K8NaLi3P4 (Imm2)

This crystal was built from Rb2NaP (P63/mmc; itself a constructed crystal) by replacing Rb by K, then replacing 75% of the Na by Li in an ordered pattern.

How was it computed?
VASP relaxed the cell in PBEsol, with PBE PAW potentials (Li_sv, Na_pv, P, K_sv), a 520 eV cutoff, Gaussian smearing of 0.02 eV. That geometry also served for the hybrid HSE06 (VASP). A copy was also relaxed with the machine-learned potential PET-OMat-S+D3(BJ).

Computing times, on virtual CPUs of a shared Intel Xeon server
Method | k-points | One run
PBEsol (VASP) | 5×5×5 | 3.8 min on 4 CPUs
r2SCAN (VASP) | 5×5×5 | 3.7 min on 12 CPUs
HSE06 (VASP) | 3×3×3 | 7.9 min on 16 CPUs
PET-OMat-S+D3(BJ) | n/a | under 1 s on 1 CPU
One run is the wall time to compute the 16-atom cell from scratch, at fixed geometry with those k-points, plus any analysis of its bands, orbitals and charges, which differs between methods.

The formation energy's elemental references include orthorhombic P.

Where are the atoms?
data_K8NaLi3P4
_symmetry_space_group_name_H-M 'Imm2'
_symmetry_Int_Tables_number 44
_cell_length_a 4.914
_cell_length_b 21.217
_cell_length_c 8.493
_cell_angle_alpha 90
_cell_angle_beta 90
_cell_angle_gamma 90
loop_
_atom_site_label
_atom_site_fract_x
_atom_site_fract_y
_atom_site_fract_z
Li1 0.5 0 0.4941
Na1 0 0 0.0026
Li2 0 0.2491 0.0006
P1 0.5 0 0.1803
P2 0 0 0.6572
P3 0 0.2513 0.3333
K1 0 0.3305 0.6689
K2 0 0.1712 0.6649
K3 0 0.0807 0.3377
K4 0 0.4198 0.3276

What does the calculation predict?
Band gap (eV): PBEsol gives 0.55, HSE06 gives 1.22
Formation energy (eV/atom): PBEsol gives −0.317, PET-OMat-S+D3(BJ) gives −0.363
Volume per atom (Å³): PBEsol gives 27.67, PET-OMat-S+D3(BJ) gives 26.90
Bulk modulus (GPa): PET-OMat-S+D3(BJ) gives 20

In PBEsol the gap is direct in this ordered cell; the valence edge is mainly P p; the conduction edge is mainly P s and K s.

What is known of its stability?
At 0 K, PET-OMat-S+D3(BJ) finds no imaginary vibration in a supercell of 64 atoms. Its PBEsol energy of mixing from K2NaP and K2LiP in the P63/mmc structure is +6 meV/atom.